Relaxed crystal structures

FeReO5 (P4/n), relaxed in r2SCAN:
{"group": "P4/n", "origin": 2, "cell": {"a": 6.988, "c": 3.709}, "sites": [["Fe", "2c", 0.25, 0.25, 0.7665], ["Re", "2b", 0.25, 0.75, 0.5], ["O", "2c", 0.25, 0.25, 0.261], ["O", "8g", 0.305, 0.5499, 0.755]]}

Ba2FeReO6 (P-6m2), relaxed in r2SCAN:
{"group": "P-6m2", "cell": {"a": 5.787, "c": 9.467}, "sites": [["Ba", "1e", "2/3", "1/3", 0], ["Ba", "1d", "1/3", "2/3", 0.5], ["Ba", "2g", 0, 0, 0.2201], ["Fe", "2h", "1/3", "2/3", 0.1334], ["Re", "2i", "2/3", "1/3", 0.3682], ["O", "3j", 0.1787, 0.8213, 0], ["O", "6n", 0.5052, 0.4948, 0.2587], ["O", "3k", 0.8244, 0.1756, 0.5]]}

Ba4Fe4O11 (Amm2), relaxed in r2SCAN:
{"group": "Amm2", "cell": {"a": 9.439, "b": 5.704, "c": 9.922}, "sites": [["Ba", "2a", 0, 0, 0.667], ["Ba", "2b", 0.5, 0, 0.3279], ["Ba", "4c", 0.2821, 0, -0.0059], ["Fe", "4c", 0.1461, 0, 0.3386], ["Fe", "4c", 0.3641, 0, 0.6612], ["O", "4d", 0, 0.2126, 0.3844], ["O", "4c", 0.2457, 0, 0.505], ["O", "8f", 0.2408, 0.2352, 0.2479], ["O", "2b", 0.5, 0, 0.8172], ["O", "4e", 0.5, 0.2316, 0.5876]]}

Ba4Fe4O11 (C2/m), relaxed in r2SCAN:
{"group": "C2/m", "cell": {"a": 9.934, "b": 5.694, "c": 9.394, "beta": 88.41}, "sites": [["Ba", "2a", 0, 0, 0], ["Ba", "2c", 0, 0, 0.5], ["Ba", "4i", 0.6663, 0, 0.2519], ["Fe", "4i", 0.3106, 0, 0.1231], ["Fe", "4i", 0.3327, 0, 0.3965], ["O", "4e", 0.25, 0.25, 0], ["O", "4f", 0.25, 0.25, 0.5], ["O", "2d", 0.5, 0, 0.5], ["O", "4i", 0.1643, 0, 0.2541], ["O", "8j", 0.4044, 0.2148, 0.2214]]}

Ba2FeO4 (C2/m), relaxed in r2SCAN:
{"group": "C2/m", "cell": {"a": 10.391, "b": 5.728, "c": 7.604, "beta": 94.14}, "sites": [["Ba", "2a", 0, 0, 0], ["Ba", "2c", 0, 0, 0.5], ["Ba", "4i", 0.6789, 0, 0.2921], ["Fe", "4i", 0.3271, 0, 0.164], ["O", "4e", 0.25, 0.25, 0], ["O", "4i", 0.2043, 0, 0.3354], ["O", "8j", 0.437, 0.2154, 0.2506]]}

Ba4Fe4O11 (Cm), relaxed in r2SCAN:
{"group": "Cm", "cell": {"a": 9.847, "b": 5.741, "c": 9.939, "beta": 70.95}, "sites": [["Ba", "2a", 0.008, 0, 0.975], ["Ba", "2a", 0.5981, 0, 0.2311], ["Ba", "2a", 0.8398, 0, 0.4835], ["Ba", "2a", 0.4291, 0, 0.7118], ["Fe", "2a", 0.324, 0, 0.0718], ["Fe", "2a", 0.2305, 0, 0.3563], ["Fe", "2a", 0.1254, 0, 0.6295], ["Fe", "2a", 0.7162, 0, 0.8417], ["O", "2a", 0.5216, 0, -0.0289], ["O", "4b", 0.2563, 0.2306, -0.0116], ["O", "4b", 0.3329, 0.2144, 0.2172], ["O", "2a", 0.3405, 0, 0.4779], ["O", "4b", 0.107, 0.2195, 0.4555], ["O", "2a", 0.9236, 0, 0.7334], ["O", "4b", 0.1766, 0.2536, 0.7259]]}
